Relaxed surfaces of Ni3In2Sb (Immm)

Miller indices refer to the conventional cell with roughly a = 5.2 Å, b = 8.5 Å, c = 8.9 Å. A slab's termination, or an adsorbate's site, needn't be the most stable one. Unless it was free, the lattice is the bulk crystal's, which may come from another functional.

A (010) slab (8 In, 12 Ni and 4 Sb atoms), relaxed in r2SCAN:
24
Lattice="5.2057 0 0 0 8.9646 0 0 0 23.0363" pbc="T T F"
In 2.603 5.974 7.082
In 0 7.473 7.082
Sb 2.603 0.052 8.967
Sb 0 4.43 8.967
Ni 0 0.01 9.353
Ni 1.301 2.241 9.4
Ni 3.904 2.241 9.4
Ni 2.603 4.472 9.353
Ni 1.302 6.724 9.383
Ni 3.904 6.724 9.383
In 0 1.493 11.514
In 2.603 2.989 11.514
In 2.603 5.976 11.522
In 0 7.471 11.522
Ni 1.301 6.723 13.636
Ni 3.904 6.723 13.636
Ni 1.302 2.241 13.654
Ni 3.904 2.241 13.654
Ni 2.603 4.492 13.683
Ni 0 8.955 13.683
Sb 0 4.534 14.069
Sb 2.603 8.912 14.069
In 0 1.492 15.954
In 2.603 2.991 15.954

A (010) slab with H added as an adsorbate (1 H, 8 In, 12 Ni and 4 Sb atoms), relaxed in r2SCAN with the first 14 atoms held:
25
Lattice="5.2057 0 0 0 8.9646 0 0 0 23.0363" pbc="T T F"
In 2.603 5.974 5.832
In 0 7.473 5.832
Sb 2.603 0.052 7.717
Sb 0 4.43 7.717
Ni 0 0.01 8.103
Ni 2.603 4.472 8.103
Ni 1.302 6.724 8.133
Ni 3.904 6.724 8.133
Ni 1.301 2.241 8.15
Ni 3.904 2.241 8.15
In 0 1.493 10.264
In 2.603 2.989 10.264
In 2.603 5.976 10.272
In 0 7.471 10.272
Ni 1.302 2.253 12.395
Ni 3.905 2.254 12.396
Ni 1.291 6.727 12.441
Ni 3.915 6.727 12.441
Ni 0 8.959 12.423
Ni 2.603 4.478 12.491
Sb 2.603 0.002 12.816
Sb 0 4.483 12.788
H 2.603 5.989 13.168
In 5.201 1.456 14.702
In 2.6 2.927 14.756

A (010) slab with S added as an adsorbate (8 In, 12 Ni, 1 S and 4 Sb atoms), relaxed in r2SCAN with the first 14 atoms held:
25
Lattice="5.2057 0 0 0 8.9646 0 0 0 23.0363" pbc="T T F"
In 2.603 5.974 5.832
In 0 7.473 5.832
Sb 2.603 0.052 7.717
Sb 0 4.43 7.717
Ni 0 0.01 8.103
Ni 2.603 4.472 8.103
Ni 1.302 6.724 8.133
Ni 3.904 6.724 8.133
Ni 1.301 2.241 8.15
Ni 3.904 2.241 8.15
In 0 1.493 10.264
In 2.603 2.989 10.264
In 2.603 5.976 10.272
In 0 7.471 10.272
Ni 0 0.022 12.427
Ni 1.288 2.256 12.385
Ni 3.918 2.256 12.385
Ni 2.602 4.46 12.45
Ni 1.317 6.747 12.487
Ni 3.887 6.748 12.487
Sb 2.603 0.068 12.661
Sb 0 4.473 12.74
S 5.204 7.478 14.093
In 0.001 1.399 14.746
In 2.604 2.944 14.708

A (010) slab (8 In, 12 Ni and 4 Sb atoms), relaxed in HSE06+D4 with the first 14 atoms held:
24
Lattice="5.2057 0 0 0 8.9646 0 0 0 23.0363" pbc="T T F"
In 2.603 5.974 5.832
In 0 7.473 5.832
Sb 2.603 0.052 7.717
Sb 0 4.43 7.717
Ni 0 0.01 8.103
Ni 2.603 4.472 8.103
Ni 1.302 6.724 8.133
Ni 3.904 6.724 8.133
Ni 1.301 2.241 8.15
Ni 3.904 2.241 8.15
In 0 1.493 10.264
In 2.603 2.989 10.264
In 2.603 5.976 10.272
In 0 7.471 10.272
Ni 1.302 2.241 12.349
Ni 3.904 2.241 12.349
Ni 2.603 4.488 12.405
Ni 1.301 6.723 12.356
Ni 3.904 6.723 12.356
Ni 0 8.959 12.405
Sb 0 4.528 12.638
Sb 2.603 8.918 12.638
In 0 1.528 14.596
In 2.603 2.955 14.596

A (010) slab with H added as an adsorbate (1 H, 8 In, 12 Ni and 4 Sb atoms), relaxed in HSE06+D4 with the first 14 atoms held:
25
Lattice="5.2057 0 0 0 8.9646 0 0 0 23.0363" pbc="T T F"
In 2.603 5.974 5.832
In 0 7.473 5.832
Sb 2.603 0.052 7.717
Sb 0 4.43 7.717
Ni 0 0.01 8.103
Ni 2.603 4.472 8.103
Ni 1.302 6.724 8.133
Ni 3.904 6.724 8.133
Ni 1.301 2.241 8.15
Ni 3.904 2.241 8.15
In 0 1.493 10.264
In 2.603 2.989 10.264
In 2.603 5.976 10.272
In 0 7.471 10.272
Ni 1.303 2.255 12.348
Ni 3.903 2.255 12.348
Ni 1.294 6.722 12.411
Ni 3.911 6.722 12.411
Ni 0 8.961 12.383
Ni 2.603 4.482 12.464
Sb 0 4.485 12.602
Sb 2.603 8.962 12.641
H 2.603 5.995 13.113
In 5.204 1.485 14.587
In 2.605 2.903 14.643
